Relaxed structures: amorphous Sc44La31Zr19Al6 oxide

A learned potential made each cell by melting and quenching, and DFT then relaxed it at 0 K.

A cell of the glass, with its volume free (Al3La12O62Sc17Zr7), relaxed in r2SCAN+rVV10:
101
Lattice="11.0975 0 0 0 11.0975 0 0 0 11.0975" pbc="T T T"
O 0.23 3.884 0.094
O 10.698 11.025 0.068
O 6.245 4.349 0.176
O 10.068 7.83 0.183
O 6.74 6.881 0.38
Sc 6.609 2.412 0.787
O 1.423 8.824 0.851
O 3.965 6.787 1.188
O 2.175 1.119 1.341
O 9.098 2.246 1.314
Sc 7.788 5.344 1.489
O 6.534 0.565 1.628
Al 0.074 7.914 1.576
O 7.69 8.944 1.64
O 0.83 6.363 1.728
O 4.736 9.453 1.734
La 8.912 11.012 1.715
O 2.528 4.328 1.875
O 4.682 2.666 1.955
Sc 0.414 4.411 1.979
Zr 5.683 7.651 2.082
O 7.233 3.601 2.461
O 9.567 4.743 2.531
Sc 2.811 2.548 2.673
O 10.497 9.025 2.738
Al 8.898 3.143 2.809
Sc 2.741 6.243 2.835
La 1.688 10.263 2.822
O 7.198 6.505 3.097
O 0.639 2.852 3.318
Sc 5.786 10.625 3.255
O 4.596 6.576 3.73
O 2.036 7.999 3.734
O 8.048 10.615 3.872
La 8.574 8.373 3.967
O 6.058 8.736 4.019
O 3.815 10.774 4.017
La 5.774 3.172 4.127
O 8.877 2.167 4.28
O 0.422 0.348 4.42
O 1.859 5.277 4.451
O 3.51 2.774 4.558
O 6.049 0.968 4.896
Zr 10.894 2.292 5.033
Sc 6.25 6.523 5.102
La 3.775 8.56 5.075
Zr 7.947 0.523 5.613
O 6.617 4.669 5.742
Sc 2.602 4.099 5.806
O 10.31 4.146 5.825
La 0.577 6.63 5.763
O 8.213 6.83 5.928
O 10.441 8.678 5.928
La 3.751 0.967 6.147
Sc 0.208 10.468 6.192
O 2.192 10.218 6.275
O 1.44 2.384 6.441
O 4.125 5.177 6.441
O 9.856 0.899 6.468
O 7.983 9.685 6.512
O 5.293 7.52 6.591
O 2.415 7.696 6.916
Sc 8.95 4.858 7.051
O 5.014 2.754 7.241
Al 5.592 4.441 7.235
Zr 9.003 8.068 7.414
O 7.193 0.864 7.534
O 1.706 5.021 7.517
O 10.2 6.485 7.669
La 6.014 9.167 8.031
O 4.197 10.558 7.951
Zr 3.364 6.286 8.1
Sc 0.826 3.179 8.235
O 7.23 4.145 8.183
Zr 2.397 9.491 8.223
O 0.447 10.324 8.268
O 10.101 4.111 8.614
Sc 6.397 2.252 8.701
La 9.173 0.349 8.8
O 5.036 5.257 8.834
O 7.548 7.303 8.825
O 3.925 8.152 9.242
O 9.348 9.14 9.196
O 10.841 1.845 9.398
O 1.298 7.988 9.379
O 2.273 2.592 9.565
Sc 6.903 5.554 9.771
La 11.06 5.944 9.893
O 2.559 5.825 9.996
O 7.926 1.968 10.08
O 6.767 9.878 10.126
O 2.376 10.595 10.071
Sc 0.088 9.318 10.205
O 5.228 1.926 10.342
Sc 9.545 3.201 10.482
Zr 1.312 1.13 10.6
O 8.759 5.12 10.754
Sc 7.99 8.352 10.77
Sc 2.815 7.65 10.884
La 3.865 4.047 10.964
La 4.793 10.847 10.978

A cell of the glass, with its volume free (Al2La12O64Sc18Zr8), relaxed in r2SCAN+rVV10:
104
Lattice="11.2773 0 0 0 11.2773 0 0 0 11.2773" pbc="T T T"
O 3.012 5.976 0.103
O 3.38 8.976 0.162
O 1.255 0.879 0.322
Zr 9.005 3.846 0.325
Sc 5.017 10.272 0.302
La 7.671 6.793 0.421
Sc 4.504 7.292 0.506
La 0.588 6.472 0.763
O 10.128 10.979 0.85
O 6.397 0.419 1.044
O 9.156 8.41 1.018
O 3.355 3.216 1.08
O 7.254 4.41 1.209
O 3.696 0.345 1.26
La 1.533 10.028 1.384
O 9.796 5.411 1.452
Zr 8.36 0.356 1.65
Sc 4.884 1.938 1.569
Sc 1.739 2.052 1.887
O 5.733 6.597 1.905
O 0.361 8.243 2.519
O 0.62 3.471 2.72
O 8.773 1.93 2.755
Sc 6.189 4.878 2.841
O 1.692 6.086 2.842
Sc 9.64 8.688 2.93
O 0.972 0.464 3.002
O 8.282 10.323 3.133
O 5.928 2.684 3.184
O 2.91 2.317 3.603
O 4.301 4.762 3.659
Zr 2.058 4.325 3.761
La 9.899 5.162 3.838
Al 1.558 7.622 3.804
O 2.624 9.095 3.823
O 8.789 7.234 3.966
La 10.305 0.91 4.382
O 7.498 4.878 4.385
Sc 7.617 2.595 4.503
O 10.256 9.789 4.561
Sc 4.584 2.652 4.691
La 2.329 0.107 4.788
O 4.518 0.565 5.118
O 9.533 3.119 5.089
O 2.755 6.695 5.114
O 0.344 7.367 5.127
O 0.639 4.662 5.178
Al 4.1 5.549 5.199
O 6.519 8.738 5.171
O 8.035 0.796 5.317
Sc 8.055 10.037 5.333
Sc 7.481 6.986 5.615
La 4.334 8.625 5.612
O 3.316 4.073 5.768
O 5.348 6.454 5.907
O 6.153 2.844 6.008
O 0.683 1.525 6.098
Zr 10.799 8.866 6.276
O 8.846 8.33 6.54
Sc 10.84 3.323 6.623
Zr 1.266 6.072 6.645
O 1.373 9.938 6.589
O 10.13 10.848 6.854
O 9.772 5.108 7.139
La 5.5 0.822 7.191
O 7.3 10.525 7.292
O 3.427 1.738 7.728
Sc 3.181 3.69 7.749
O 1.12 4.232 7.654
O 7.126 6.401 7.728
Zr 0.656 0.294 7.832
La 7.652 4 7.783
O 2.959 6.216 7.766
O 0.247 7.477 7.779
O 9.678 2.269 7.916
O 4.636 8.411 7.97
Sc 5.091 6.315 8.131
Zr 8.788 0.43 8.175
O 7.162 1.783 8.536
O 4.958 4.31 8.545
Sc 9.827 6.379 8.725
La 6.883 8.879 8.866
O 2.073 10.66 9.033
O 0.809 1.859 9.151
La 2.243 8.441 9.174
O 10.511 11.039 9.317
Sc 0.707 3.871 9.629
O 8.896 7.903 9.684
O 2.689 3.661 9.765
O 5.197 11.18 9.802
O 8.61 4.886 9.939
O 0.042 5.739 9.884
O 8.052 10.746 9.916
La 3.056 1.214 10.075
O 5.379 6.209 10.266
Sc 6.754 1.19 10.393
Zr 4.265 4.423 10.711
Sc 9.865 9.417 10.693
Sc 10.772 1.225 10.769
O 0.505 8.663 10.85
O 5.357 2.6 10.923
O 8.611 1.837 11.191
O 10.957 3.206 11.244
O 6.102 8.641 11.231

A cell of the glass, with its volume free (Al2La12O59Sc16Zr7), relaxed in r2SCAN+rVV10:
96
Lattice="10.9523 0 0 0 10.9523 0 0 0 10.9523" pbc="T T T"
O 1.814 8.384 0.264
O 3.107 1.826 0.393
O 8.136 3.002 0.407
O 4.596 8.009 0.368
O 5.784 0.39 0.717
O 0.118 2.955 0.726
Sc 6.602 4.404 0.675
O 2.072 4.794 0.73
O 8.226 8.418 0.752
O 0.925 10.864 0.856
Zr 2.838 6.822 0.957
La 3.649 10.052 0.952
Sc 3.8 3.683 1.216
O 4.597 5.567 1.322
O 9.111 0.541 1.596
O 5.571 3.004 1.76
La 9.423 6.801 1.95
Sc 9.379 2.599 1.958
O 7.357 5.332 2.191
O 0.955 6.471 2.18
Zr 1.047 4.486 2.55
Zr 10.581 10.623 2.67
O 10.013 4.445 2.754
La 5.756 6.966 2.774
O 3.382 7.881 2.763
La 6.19 1.24 2.948
O 2.793 3.36 2.969
O 4.071 0.026 3.083
O 10.122 8.706 3.191
O 0.03 1.643 3.382
O 6.559 9.712 3.64
O 8.187 2.464 3.744
O 7.963 7.167 3.821
La 2.458 1.338 4.06
La 1.295 7.585 4.249
O 1.327 10.16 4.166
O 9.174 10.795 4.187
O 1.731 5.159 4.385
Zr 8.222 9.007 4.487
La 8.181 4.848 4.615
O 5.01 5.475 4.578
O 4.745 2.321 4.835
Sc 3.615 4.089 4.845
La 4.47 9.449 4.839
Zr 9.559 1.639 5.127
O 10.215 6.4 5.495
O 6.135 7.87 5.635
O 9.832 3.509 5.665
O 2.125 2.746 5.918
O 3.167 7.695 5.875
Al 1.157 10.246 5.952
Sc 4.849 6.438 6.347
O 0.116 0.639 6.425
La 0.644 4.602 6.381
O 0.554 8.71 6.376
O 7.087 4.08 6.52
O 8.607 9.195 6.529
O 2.773 10.848 6.452
O 8.398 1.05 6.682
La 6.156 1.912 6.785
O 3.189 5.154 6.838
O 5.585 10.362 6.858
Sc 10.032 7.568 7.096
Sc 6.755 8.74 7.354
Sc 2.202 1.668 7.59
Sc 2.413 7.221 7.83
Sc 9.663 10.867 7.809
O 8.231 6.813 7.857
O 0.568 6.352 8.035
O 4.672 7.961 7.986
Sc 3.902 9.889 8.049
O 4.098 2.307 8.103
Sc 7.47 5.018 8.239
O 5.414 5.436 8.151
O 2.172 8.975 8.591
Zr 3.733 4.334 8.708
O 1.715 3.257 8.891
O 9.076 3.894 8.916
O 1.08 0.48 9.049
O 9.913 9.081 9.023
O 6.756 1.975 9.171
O 6.811 8.728 9.361
O 9.262 0.933 9.493
O 3.152 6.172 9.591
Al 8.397 2.456 9.672
Sc 5.302 7.075 9.713
O 4.073 10.88 9.655
La 0.159 4.858 9.942
Sc 8.429 7.516 9.882
Sc 0.794 9.481 9.903
Sc 5.001 1.645 10.165
O 7.009 5.94 10.196
O 4.822 3.744 10.308
Zr 1.252 1.605 10.726
O 9.938 6.509 10.677
La 7.747 10.47 10.875

A cell of the glass, with its volume free (Al3La12O62Sc17Zr7), relaxed in r2SCAN+rVV10:
101
Lattice="11.0941 0 0 0 11.0941 0 0 0 11.0941" pbc="T T T"
O 4.063 8.676 0.006
Sc 5.751 2.74 0.123
O 8.616 11.011 0.075
O 9.49 2.981 0.448
O 10.161 6.418 0.472
Zr 6.016 7.538 0.608
Sc 2.247 9.321 0.617
O 0.267 10.061 0.597
Sc 10.35 0.99 0.683
O 3.769 3.192 0.713
O 6.251 4.681 0.687
La 0.511 4.638 0.781
Sc 6.785 0.071 1.203
La 9.378 8.627 1.341
O 0.734 2.25 1.518
O 6.811 2.048 1.712
La 2.855 1.272 1.884
O 7.603 7.143 1.925
La 8.002 4.199 2.17
La 4.216 5.073 2.266
O 5.006 7.434 2.414
O 4.915 0.115 2.5
O 2.338 9.636 2.567
O 10.05 0.373 2.724
O 1.932 5.101 2.753
O 7.402 10.216 2.934
O 10.034 4.899 3.264
O 10 8.392 3.421
O 3.719 2.638 3.6
O 6.016 4.192 3.601
La 10.912 2.561 3.715
La 4.282 9.33 3.738
La 0.493 9.936 3.943
O 1.582 1.026 4.015
La 5.862 1.753 3.955
O 8.404 2.339 4.006
La 7.442 7.881 4.056
Sc 8.64 0.206 4.164
Al 2.033 5.201 4.492
Al 10.199 5.624 4.858
O 3.667 5.679 4.932
O 1.561 3.665 5.228
O 0.763 6.185 5.289
Zr 2.796 1.967 5.376
Sc 5.305 4.589 5.418
O 6.27 6.383 5.447
O 3.82 0.153 5.48
O 10.11 0.96 5.514
O 8.483 9.651 5.452
O 9.028 6.763 5.604
O 5.638 8.924 5.69
O 2.968 8.474 5.828
O 9.919 4.211 5.91
O 7.116 0.906 5.974
Sc 8.657 2.605 6.058
O 0.265 9.131 6.093
O 4.49 2.859 6.182
O 7.058 3.798 6.43
Sc 4.619 7.31 6.68
Sc 1.4 7.506 6.704
Sc 6.89 10.041 6.691
Sc 7.623 5.705 6.803
Zr 9.571 8.517 6.793
O 1.514 1.788 7.143
Sc 3.234 10.127 7.054
Sc 10.839 0.683 7.349
La 0.743 4.079 7.584
O 5.764 5.93 7.81
O 2.753 6.479 7.775
O 7.8 8.432 7.808
La 5.784 1.992 7.923
O 9.729 2.33 7.878
O 10.722 7.168 7.929
O 9.718 10.247 8.128
O 1.471 10.394 8.087
O 4.261 8.797 8.304
O 3.932 0.49 8.392
O 8.334 5.127 8.632
O 6.507 10.764 8.552
Sc 2.106 1.123 9.165
O 4.763 3.734 9.432
O 1.991 3.092 9.483
O 10.662 4.691 9.547
Sc 8.032 9.826 9.525
Sc 9.142 3.272 9.567
Zr 6.392 5.193 9.6
Zr 0.172 9.758 9.622
O 7.141 3.08 9.671
Zr 9.558 6.519 9.677
Sc 3.191 7.142 9.661
O 0.133 0.779 9.774
Zr 4.734 10.249 9.875
O 9.621 8.58 10.038
O 1.545 8.298 10.078
Al 3.255 3.978 10.275
O 4.939 6.412 10.424
O 7.557 6.783 10.373
O 5.481 0.802 10.806
O 2.502 5.493 10.758
O 2.832 11.004 10.754
O 6.544 9.399 10.987

A cell of the glass, with its volume free (Al2La12O64Sc18Zr8), relaxed in r2SCAN+rVV10:
104
Lattice="11.2555 0 0 0 11.2555 0 0 0 11.2555" pbc="T T T"
O 1.978 8.348 0.137
O 0.52 10.71 0.107
O 5.592 4.864 0.235
Zr 0.275 3.437 0.348
Sc 3.842 3.9 0.276
O 5.707 9.853 0.523
Sc 5.193 0.666 0.597
O 9.647 2.933 0.724
O 8.259 5.404 0.702
O 4.404 7.254 0.721
Zr 2.01 0.776 0.762
Zr 6.502 6.567 0.765
Sc 1.189 6.417 0.943
O 10.738 7.53 0.895
O 3.625 2.024 1.128
Zr 3.786 9.192 1.144
O 7.467 1.039 1.427
Sc 7.561 10.011 1.389
Sc 0.539 9.301 1.509
O 0.144 4.821 1.805
O 7.743 7.96 1.82
O 0.803 2.016 1.853
O 9.648 10.054 1.867
Sc 9.437 4.67 2.149
O 2.172 10.363 2.127
O 3.707 4.36 2.326
O 1.952 6.904 2.643
Sc 9.595 8.016 2.574
O 4.904 0.398 2.657
O 6.276 3.234 2.672
Sc 3.891 6.345 2.657
O 6.031 6.274 2.825
Al 7.579 2.111 3
Sc 4.319 2.439 3.047
O 4.253 8.748 3.108
O 8.964 3.245 3.43
O 7.006 9.855 3.355
O 9.78 6.208 3.451
O 0.12 8.803 3.463
Sc 7.086 7.77 4.013
La 0.797 2.791 4.068
La 9.295 10.954 4.134
O 2.787 1.567 4.165
Sc 5.865 4.747 4.189
Zr 5.284 10.358 4.208
Sc 0.575 6.889 4.254
O 7.5 1.08 4.398
O 4.128 5.92 4.6
O 8.865 8.578 4.613
La 1.715 10.307 4.674
O 0.018 0.784 4.898
O 4.853 3.193 4.946
O 0.795 4.99 4.905
O 7.179 5.849 5.312
O 5.966 8.542 5.392
O 2.056 7.429 5.532
La 9.428 5.09 5.569
Sc 4.162 7.74 5.61
O 3.653 9.673 5.675
O 5.152 0.41 5.772
Sc 2.623 5.393 6.036
Zr 3.649 1.916 6.063
O 10.613 7.1 6.117
O 2.409 3.467 6.424
Sc 9.506 8.847 6.549
O 0.229 9.614 6.468
O 9.131 10.931 6.512
O 8.47 3.146 6.566
La 7.182 1.181 6.813
O 2.202 0.601 6.894
Sc 11.184 0.408 7.067
O 4.309 6.389 7.146
Sc 0.921 7.734 7.256
O 10.963 2.492 7.592
La 6.648 6.175 7.725
O 4.759 1.998 7.796
O 1.737 5.895 7.867
O 8.119 8.256 7.942
La 4.05 10.501 7.943
O 8.975 5.447 7.989
Zr 9.328 3.4 8.351
O 6.339 10.853 8.426
O 2.343 8.815 8.457
La 1.58 3.601 8.623
O 6.684 4.036 8.829
O 5.111 8.427 8.859
O 11.015 10.994 8.931
Al 5.176 3.143 9.024
O 11.041 8.041 8.997
Zr 6.954 9.201 9.307
O 8.493 1.937 9.395
O 3.834 4.215 9.396
La 3.451 6.838 9.373
Sc 0.905 9.514 9.671
O 10.694 4.308 9.83
La 9.516 6.682 9.953
O 7.136 7.156 10.165
O 1.369 2.055 10.51
O 5.371 2.221 10.548
O 8.266 9.939 10.677
La 9.72 0.455 10.765
O 1.977 4.902 11.106
O 3.508 10.906 11.064
La 7.368 3.27 11.198

A cell of the glass, with its volume free (Al2La12O59Sc16Zr7), relaxed in r2SCAN+rVV10:
96
Lattice="10.9469 0 0 0 10.9469 0 0 0 10.9469" pbc="T T T"
O 10.703 4.321 0.092
O 4.534 8.72 0.2
O 3.392 6.216 0.264
O 4.58 2.993 0.392
O 5.803 0.518 0.5
Sc 1.211 2.906 0.573
O 10.775 10.656 0.619
Zr 9.16 9.425 0.763
Sc 6.412 3.945 0.938
O 2.014 9.018 1.021
O 9.781 7.516 1.08
O 7.288 8.526 1.071
O 7.84 5.585 1.191
La 1.019 6.355 1.27
Zr 9.256 3.874 1.458
La 5.401 7.017 1.452
O 1.863 1.141 1.625
O 1.996 4.184 1.992
O 10.554 2.486 2.187
O 7.576 3.034 2.42
O 5.177 4.728 2.376
La 6.746 0.718 2.549
Sc 3.757 3.332 2.451
O 9.096 10.561 2.534
Zr 0.047 0.515 2.574
O 10.172 5.243 2.736
Sc 8.805 6.694 2.83
Sc 2.54 9.173 2.954
O 4.318 7.928 3.242
O 1.585 7.367 3.304
O 5.121 2.141 3.489
O 3.951 10.58 3.56
O 6.931 9.736 3.863
O 0.937 10.18 3.891
O 7.573 6.003 4.189
O 2.786 2.966 4.341
La 0.694 3.984 4.285
O 9.813 7.638 4.422
La 6.501 3.96 4.592
Sc 5.202 9.313 4.558
O 10.384 1.029 4.757
Sc 3.637 6.838 4.795
Zr 3.821 1.24 4.889
La 8.815 9.714 5.07
O 1.961 5.781 5.332
Zr 0.813 7.656 5.255
O 4.697 5.262 5.388
O 9.58 3.889 5.452
O 2.587 8.55 5.451
O 7.386 1.868 5.617
Al 0.625 0.023 5.786
O 5.133 10.866 5.922
O 4.97 7.956 6.005
O 2.304 0.447 6.087
Zr 9.293 2.083 6.27
Sc 3.31 4.187 6.333
La 8.775 6.124 6.27
O 0.095 9.363 6.406
O 4.379 2.372 6.538
O 7.941 8.255 6.69
O 1.379 3.651 6.915
O 6.998 4.645 7.05
O 0.034 6.789 7.067
Sc 6.255 1.007 7.224
O 10.895 1.016 7.265
O 8.287 0.199 7.384
La 3.651 9.62 7.453
La 5.547 6.557 7.707
La 2.077 1.828 8.14
O 9.122 2.966 8.138
O 3.894 4.881 8.103
Sc 7.83 9.336 8.338
Sc 0.249 8.342 8.48
O 5.907 10.248 8.49
O 3.779 7.71 8.554
La 0.325 4.921 8.682
Zr 7.423 3.909 8.892
O 6.088 2.193 8.977
O 8.783 5.569 8.974
O 1.743 9.578 9.153
O 6.857 7.844 9.439
La 9.545 1.122 9.493
O 9.492 8.528 9.482
O 3.526 0.749 9.746
O 1.016 6.929 9.755
O 2.115 3.737 9.882
O 0.77 1.499 10.044
Sc 3.869 4.643 10.055
O 6.05 5.004 10.09
Al 4.989 1.556 10.295
Sc 2.867 7.972 10.259
O 8.097 10.474 10.324
Sc 8.33 6.868 10.393
Sc 6.093 9.652 10.518
O 8.115 3.11 10.772
Sc 1.859 10.814 10.894
